Relaxed structures from a DFT study of the Σ9 (221)[1-10] symmetric tilt grain boundary in bcc Fe

They can include metastable forms and reference structures, such as a clean host or a free molecule. Learned potentials proposed many of the starting structures, and made any amorphous part.

One form of the boundary (Fe52, net moment 139.2 μB), relaxed in r2SCAN:
{"group": "Cmc2_1", "cell": {"a": 4.054, "b": 12.162, "c": 25.342}, "sites": [["Fe", "4a", 0, 0.0003, 0.7591], ["Fe", "4a", 0, 0.0123, 0.0888], ["Fe", "4a", 0, 0.0504, 0.3488], ["Fe", "4a", 0, 0.0529, 0.6735], ["Fe", "4a", 0, 0.0633, 0.9974], ["Fe", "4a", 0, 0.1042, 0.4424], ["Fe", "4a", 0, 0.1184, 0.9038], ["Fe", "4a", 0, 0.1596, 0.5352], ["Fe", "4a", 0, 0.1739, 0.8107], ["Fe", "4a", 0, 0.1798, 0.1641], ["Fe", "4a", 0, 0.2169, 0.2868], ["Fe", "4a", 0, 0.2207, 0.6259], ["Fe", "4a", 0, 0.2287, 0.057], ["Fe", "4a", 0, 0.235, 0.719], ["Fe", "4a", 0, 0.2703, 0.3851], ["Fe", "4a", 0, 0.2843, 0.9603], ["Fe", "4a", 0, 0.326, 0.4799], ["Fe", "4a", 0, 0.3395, 0.8663], ["Fe", "4a", 0, 0.3833, 0.5743], ["Fe", "4a", 0, 0.3872, 0.2294], ["Fe", "4a", 0, 0.3965, 0.7728], ["Fe", "4a", 0, 0.3979, 0.1141], ["Fe", "4a", 0, 0.4322, 0.6738], ["Fe", "4a", 0, 0.4368, 0.3285], ["Fe", "4a", 0, 0.4511, 0.0171], ["Fe", "4a", 0, 0.4929, 0.4229]]}

One form of the boundary (Fe54, net moment 144.4 μB), relaxed in r2SCAN:
{"group": "Cmc2_1", "cell": {"a": 4.054, "b": 12.162, "c": 26.289}, "sites": [["Fe", "4a", 0, 0.021, 0.0889], ["Fe", "4a", 0, 0.0251, 0.767], ["Fe", "4a", 0, 0.0355, 0.3545], ["Fe", "4a", 0, 0.0399, 0.6774], ["Fe", "4a", 0, 0.0762, 0.9984], ["Fe", "4a", 0, 0.0905, 0.4448], ["Fe", "4a", 0, 0.1314, 0.9074], ["Fe", "4a", 0, 0.1427, 0.221], ["Fe", "4a", 0, 0.145, 0.5356], ["Fe", "4a", 0, 0.188, 0.8166], ["Fe", "4a", 0, 0.1948, 0.1386], ["Fe", "4a", 0, 0.2014, 0.6255], ["Fe", "4a", 0, 0.2077, 0.3026], ["Fe", "4a", 0, 0.237, 0.7209], ["Fe", "4a", 0, 0.245, 0.052], ["Fe", "4a", 0, 0.258, 0.391], ["Fe", "4a", 0, 0.2985, 0.9618], ["Fe", "4a", 0, 0.3127, 0.4811], ["Fe", "4a", 0, 0.354, 0.8715], ["Fe", "4a", 0, 0.3684, 0.5719], ["Fe", "4a", 0, 0.3749, 0.2302], ["Fe", "4a", 0, 0.4071, 0.7784], ["Fe", "4a", 0, 0.4117, 0.1118], ["Fe", "4a", 0, 0.4179, 0.6672], ["Fe", "4a", 0, 0.4237, 0.3335], ["Fe", "4a", 0, 0.4648, 0.0175], ["Fe", "4a", 0, 0.4793, 0.4264]]}

One form of the boundary (Fe106, net moment 284.8 μB), relaxed in r2SCAN:
106
Lattice="8.1077 0 0 -2.0269 6.0808 0 0 0 25.7486" pbc="T T T"
Fe 3.086 4.044 0.015
Fe 1.022 2.674 0.393
Fe 5.112 2.702 0.516
Fe 3.068 1.437 1.151
Fe -0.917 6.066 1.331
Fe 7.128 1.328 1.438
Fe 3.014 6.07 1.383
Fe 1.013 4.634 1.68
Fe 5.143 4.757 1.89
Fe -0.972 3.67 2.6
Fe 1.101 2.097 2.737
Fe 3.053 3.817 2.682
Fe 4.989 2.02 2.871
Fe 1.427 6.013 3.495
Fe 4.039 6.032 3.585
Fe -1.483 6.051 3.662
Fe 7.137 1.995 4.306
Fe 2.969 2.099 4.381
Fe 5.086 3.794 4.493
Fe 0.957 3.617 4.618
Fe 2.96 4.745 5.281
Fe -0.985 4.651 5.447
Fe 5.025 1.35 5.714
Fe 0.936 6.07 5.838
Fe 5.085 6.057 5.786
Fe 0.995 1.405 6.044
Fe 3.022 2.713 6.703
Fe 7.058 2.656 6.698
Fe 5.036 4.04 7.135
Fe 0.992 4.031 7.193
Fe 3.017 5.454 7.611
Fe -1.051 5.431 7.706
Fe 3 0.684 8.135
Fe 7.073 0.681 8.121
Fe 5.036 2.014 8.498
Fe 0.984 2.016 8.587
Fe -1.045 3.37 9.075
Fe 3.011 3.38 9.058
Fe 5.037 4.724 9.529
Fe 0.981 4.724 9.562
Fe 3.01 6.079 9.982
Fe -1.047 6.078 10.052
Fe 3.007 1.348 10.497
Fe 7.064 1.359 10.489
Fe 5.039 2.706 10.931
Fe 0.98 2.698 11.004
Fe -1.042 4.071 11.519
Fe 3.01 4.052 11.472
Fe 0.991 5.383 11.933
Fe 5.028 5.408 11.889
Fe 5.026 0.643 12.315
Fe 0.989 0.623 12.43
Fe 2.994 2.037 12.89
Fe 7.081 2.044 12.868
Fe 5.059 3.407 13.267
Fe 0.968 3.379 13.39
Fe 3.013 4.643 14.025
Fe 6.998 0.015 14.206
Fe 3.067 0.011 14.257
Fe -1.047 4.753 14.312
Fe 5.068 1.447 14.554
Fe 0.938 1.323 14.765
Fe 7.053 2.411 15.474
Fe 3.027 2.263 15.556
Fe 4.979 3.984 15.611
Fe 1.092 4.061 15.745
Fe 4.654 0.068 16.369
Fe 2.042 0.049 16.459
Fe 7.563 0.03 16.536
Fe -1.056 4.085 17.18
Fe 3.112 3.982 17.255
Fe 0.995 2.287 17.367
Fe 5.124 2.464 17.493
Fe 3.121 1.336 18.155
Fe 7.066 1.43 18.321
Fe 1.055 4.731 18.589
Fe 0.996 0.024 18.66
Fe 5.145 0.01 18.712
Fe 5.085 4.675 18.919
Fe -0.977 3.425 19.573
Fe 3.059 3.368 19.578
Fe 1.045 2.041 20.009
Fe 5.088 2.05 20.068
Fe 3.063 0.627 20.485
Fe 7.132 0.65 20.58
Fe -0.992 5.4 20.996
Fe 3.081 5.397 21.009
Fe 1.045 4.066 21.372
Fe 5.097 4.064 21.461
Fe 3.07 2.701 21.932
Fe 7.126 2.71 21.95
Fe 1.044 1.357 22.404
Fe 5.1 1.357 22.437
Fe 3.071 0.002 22.856
Fe 7.127 0.002 22.926
Fe -0.983 4.722 23.363
Fe 3.074 4.733 23.371
Fe 1.042 3.375 23.805
Fe 5.1 3.383 23.878
Fe 3.071 2.028 24.346
Fe 7.123 2.01 24.393
Fe 1.053 0.673 24.763
Fe 5.09 0.698 24.807
Fe 1.054 5.437 25.19
Fe 5.092 5.458 25.304
Fe -1.001 4.037 25.743

One form of the boundary (Fe106, net moment 284.8 μB), relaxed in r2SCAN:
106
Lattice="8.1077 0 0 -2.0269 6.0808 0 0 0 25.749" pbc="T T T"
Fe 5.096 5.457 0.077
Fe -0.998 4.035 0.515
Fe 3.09 4.041 0.536
Fe 1.025 2.671 0.914
Fe 5.115 2.7 1.037
Fe 3.07 1.435 1.67
Fe -0.915 6.063 1.854
Fe 3.015 6.067 1.903
Fe 7.129 1.325 1.96
Fe 1.015 4.631 2.2
Fe 5.144 4.755 2.412
Fe -0.971 3.668 3.122
Fe 3.053 3.814 3.203
Fe 1.101 2.093 3.258
Fe 4.988 2.017 3.391
Fe 1.426 6.01 4.015
Fe 4.037 6.029 4.107
Fe -1.485 6.049 4.183
Fe 7.135 1.992 4.827
Fe 2.968 2.095 4.901
Fe 5.083 3.79 5.015
Fe 0.955 3.614 5.139
Fe 2.957 4.742 5.802
Fe -0.988 4.648 5.968
Fe 5.022 1.347 6.237
Fe 5.081 6.054 6.307
Fe 0.932 6.068 6.358
Fe 0.991 1.403 6.566
Fe 3.017 2.711 7.224
Fe 7.054 2.654 7.219
Fe 0.988 4.029 7.714
Fe 5.031 4.038 7.656
Fe 3.012 5.452 8.132
Fe -1.056 5.429 8.227
Fe 7.068 0.679 8.642
Fe 2.995 0.682 8.656
Fe 5.03 2.013 9.019
Fe 0.979 2.015 9.108
Fe -1.05 3.37 9.596
Fe 3.005 3.379 9.579
Fe 0.976 4.723 10.083
Fe 5.031 4.723 10.051
Fe 3.005 6.079 10.503
Fe -1.052 6.078 10.573
Fe 3.002 1.348 11.018
Fe 7.059 1.359 11.009
Fe 0.976 2.698 11.525
Fe 5.034 2.707 11.452
Fe -1.047 4.072 12.04
Fe 3.005 4.053 11.992
Fe 5.023 5.409 12.41
Fe 0.986 5.384 12.454
Fe 5.022 0.645 12.836
Fe 0.985 0.624 12.951
Fe 2.991 2.039 13.41
Fe 7.079 2.046 13.389
Fe 5.056 3.41 13.788
Fe 0.965 3.381 13.911
Fe 3.011 4.646 14.545
Fe 6.996 0.017 14.728
Fe 3.065 0.014 14.778
Fe -1.049 4.756 14.835
Fe 5.066 1.45 15.075
Fe 0.937 1.326 15.286
Fe 7.052 2.413 15.997
Fe 3.027 2.267 16.077
Fe 4.979 3.987 16.132
Fe 1.092 4.064 16.266
Fe 4.655 0.071 16.889
Fe 2.044 0.052 16.981
Fe 7.566 0.032 17.058
Fe -1.054 4.089 17.702
Fe 3.113 3.986 17.776
Fe 0.998 2.291 17.89
Fe 5.126 2.467 18.013
Fe 3.124 1.339 18.676
Fe 7.069 1.433 18.843
Fe 1.059 4.733 19.112
Fe 0.999 0.027 19.181
Fe 5.148 0.013 19.233
Fe 5.089 4.678 19.44
Fe -0.973 3.427 20.094
Fe 3.063 3.37 20.098
Fe 1.05 2.043 20.531
Fe 5.093 2.052 20.589
Fe 3.068 0.629 21.007
Fe 7.137 0.651 21.101
Fe -0.987 5.401 21.517
Fe 3.086 5.399 21.53
Fe 1.051 4.068 21.893
Fe 5.102 4.066 21.983
Fe 3.076 2.701 22.453
Fe 7.131 2.711 22.471
Fe 1.05 1.358 22.925
Fe 5.105 1.358 22.958
Fe 3.076 0.002 23.377
Fe 7.133 0.003 23.447
Fe -0.978 4.722 23.884
Fe 3.079 4.733 23.892
Fe 1.047 3.374 24.326
Fe 5.105 3.383 24.4
Fe 3.076 2.027 24.867
Fe 7.128 2.009 24.914
Fe 1.058 0.671 25.285
Fe 5.094 0.697 25.329
Fe 1.058 5.436 25.711

The cleaved cell (Fe106, net moment 287.7 μB), relaxed in r2SCAN:
106
Lattice="8.1077 0 0 -2.0269 6.0808 0 0 0 38.7486" pbc="T T F"
Fe 3.014 1.968 6.93
Fe 7.071 1.973 6.929
Fe 0.986 3.453 7.245
Fe 5.041 3.453 7.238
Fe -1.041 4.726 7.678
Fe 3.013 4.722 7.674
Fe 0.985 6.016 8.26
Fe 5.04 6.019 8.254
Fe 0.986 1.323 8.548
Fe 5.039 1.325 8.541
Fe 3.011 2.699 9.142
Fe 7.068 2.702 9.141
Fe 0.983 4.042 9.632
Fe 5.041 4.043 9.622
Fe -1.042 5.418 10.087
Fe 3.011 5.414 10.07
Fe 3.009 0.68 10.57
Fe 7.066 0.687 10.562
Fe 0.984 2.024 11.048
Fe 5.037 2.027 11.023
Fe -1.042 3.39 11.525
Fe 3.006 3.387 11.522
Fe 0.98 4.732 12.005
Fe 5.038 4.739 11.985
Fe 5.034 0 12.442
Fe 0.982 0.003 12.482
Fe 3.005 1.357 12.945
Fe 7.064 1.368 12.937
Fe 5.037 2.72 13.391
Fe 0.977 2.71 13.451
Fe 3.006 4.064 13.933
Fe -1.044 4.088 13.974
Fe 5.024 5.425 14.344
Fe 0.989 5.397 14.384
Fe 5.021 0.66 14.769
Fe 0.986 0.638 14.871
Fe 2.987 2.053 15.349
Fe 7.077 2.058 15.327
Fe 5.058 3.429 15.725
Fe 0.958 3.394 15.844
Fe 3.004 4.66 16.479
Fe 3.058 0.024 16.712
Fe 6.99 0.025 16.66
Fe -1.057 4.769 16.781
Fe 5.058 1.464 17.007
Fe 0.932 1.334 17.214
Fe 7.046 2.425 17.925
Fe 3.018 2.275 18.018
Fe 4.962 4.001 18.074
Fe 1.083 4.074 18.202
Fe 4.652 0.082 18.823
Fe 2.036 0.063 18.918
Fe 7.561 0.046 18.987
Fe -1.068 4.1 19.632
Fe 3.097 3.996 19.717
Fe 0.983 2.301 19.827
Fe 5.112 2.473 19.945
Fe 3.11 1.349 20.616
Fe 7.052 1.44 20.774
Fe 0.983 0.037 21.117
Fe 1.041 4.744 21.056
Fe 5.13 0.024 21.173
Fe 5.07 4.688 21.368
Fe -0.991 3.438 22.02
Fe 3.042 3.379 22.034
Fe 1.031 2.056 22.466
Fe 5.072 2.063 22.518
Fe 3.048 0.636 22.955
Fe 7.117 0.661 23.032
Fe -1.005 5.414 23.451
Fe 3.064 5.406 23.468
Fe 1.032 4.08 23.843
Fe 5.081 4.077 23.906
Fe 3.054 2.713 24.388
Fe 7.114 2.727 24.392
Fe 1.031 1.37 24.86
Fe 5.083 1.361 24.888
Fe 3.057 0.009 25.351
Fe 7.111 0.009 25.38
Fe -0.995 4.738 25.815
Fe 3.055 4.736 25.839
Fe 1.032 3.396 26.289
Fe 5.082 3.387 26.306
Fe 3.054 2.044 26.786
Fe 7.113 2.037 26.776
Fe 1.03 0.693 27.232
Fe 5.082 0.682 27.275
Fe 1.034 5.427 27.732
Fe 5.078 5.411 27.742
Fe -0.993 4.062 28.178
Fe 3.05 4.075 28.235
Fe 1.034 2.708 28.68
Fe 5.078 2.713 28.678
Fe 3.066 1.378 29.182
Fe 7.095 1.351 29.151
Fe 1.027 0.014 29.597
Fe 3.051 6.068 29.769
Fe 0.985 4.709 30.093
Fe 5.115 4.688 30.125
Fe -0.965 3.33 30.542
Fe 3.006 3.442 30.645
Fe 5.071 2.192 31.048
Fe 1.021 1.954 31.101
Fe 3.147 0.638 31.447
Fe 6.992 0.647 31.445
Fe -1.032 5.459 31.82

The cleaved cell (Fe106, net moment 287.8 μB), relaxed in r2SCAN:
106
Lattice="8.1077 0 0 -2.0269 6.0808 0 0 0 38.7486" pbc="T T F"
Fe 0.958 3.432 6.724
Fe -1.153 4.702 7.099
Fe 3.111 4.693 7.087
Fe 0.985 6.006 7.434
Fe 7.063 0.173 7.491
Fe 4.995 1.42 7.895
Fe 1.028 1.308 8.01
Fe 7.107 2.669 8.426
Fe 2.976 2.691 8.453
Fe 5.044 4.052 8.777
Fe 0.99 4.071 8.948
Fe 3.029 5.435 9.344
Fe -1.047 5.407 9.393
Fe 3.023 0.679 9.855
Fe 7.072 0.691 9.858
Fe 5.043 2.054 10.287
Fe 0.996 2.037 10.371
Fe -1.037 3.394 10.82
Fe 3.022 3.405 10.808
Fe 0.991 4.744 11.316
Fe 5.047 4.744 11.257
Fe 5.044 0.02 11.721
Fe 0.994 0.007 11.775
Fe 3.019 1.367 12.238
Fe 7.076 1.373 12.23
Fe 0.991 2.717 12.75
Fe 5.05 2.727 12.672
Fe -1.031 4.092 13.248
Fe 3.021 4.073 13.207
Fe 5.04 5.426 13.619
Fe 1.002 5.406 13.674
Fe 5.038 0.667 14.058
Fe 1.001 0.647 14.162
Fe 3.007 2.063 14.632
Fe 7.093 2.07 14.61
Fe 5.073 3.433 15.012
Fe 0.978 3.405 15.134
Fe 3.025 4.664 15.765
Fe 7.008 0.037 15.939
Fe 3.077 0.035 15.996
Fe -1.038 4.78 16.046
Fe 5.083 1.467 16.296
Fe 0.947 1.347 16.499
Fe 7.066 2.444 17.199
Fe 3.039 2.283 17.294
Fe 4.991 4.012 17.354
Fe 1.097 4.085 17.484
Fe 4.65 0.084 18.106
Fe 2.043 0.074 18.199
Fe 7.561 0.062 18.274
Fe -1.05 4.11 18.918
Fe 3.122 4.001 18.992
Fe 1.008 2.314 19.112
Fe 5.137 2.471 19.221
Fe 3.131 1.354 19.896
Fe 7.081 1.454 20.068
Fe 1.065 4.755 20.323
Fe 1.005 0.045 20.402
Fe 5.158 0.031 20.444
Fe 5.095 4.694 20.651
Fe 3.065 3.389 21.308
Fe -0.965 3.452 21.311
Fe 1.056 2.064 21.752
Fe 5.095 2.071 21.796
Fe 3.071 0.644 22.235
Fe 7.14 0.673 22.319
Fe -0.983 5.424 22.742
Fe 3.088 5.415 22.741
Fe 1.053 4.09 23.125
Fe 5.106 4.085 23.188
Fe 3.074 2.722 23.661
Fe 7.139 2.737 23.687
Fe 1.053 1.379 24.153
Fe 5.106 1.373 24.16
Fe 3.077 0.014 24.626
Fe 7.137 0.025 24.658
Fe -0.971 4.75 25.119
Fe 3.077 4.748 25.098
Fe 1.051 3.399 25.58
Fe 5.106 3.402 25.583
Fe 3.075 2.043 26.05
Fe 7.134 2.054 26.084
Fe 1.051 0.7 26.542
Fe 5.104 0.692 26.533
Fe 1.048 5.415 27.022
Fe 5.107 5.437 27.027
Fe -0.971 4.082 27.505
Fe 3.074 4.082 27.456
Fe 5.108 2.728 27.946
Fe 1.046 2.73 27.985
Fe 3.077 1.363 28.406
Fe 7.127 1.379 28.481
Fe 1.058 0.036 28.934
Fe 5.097 0.005 28.92
Fe 5.125 4.775 29.389
Fe 1.027 4.715 29.512
Fe 3.101 3.384 29.783
Fe -1.023 3.371 29.916
Fe 5.088 2.021 30.352
Fe 1.061 2.096 30.422
Fe 3.091 0.757 30.746
Fe 7.121 0.705 30.898
Fe 3.034 5.32 31.239
Fe -0.903 5.462 31.225
Fe 5.135 4.095 31.676
Fe 3.077 2.808 32.025
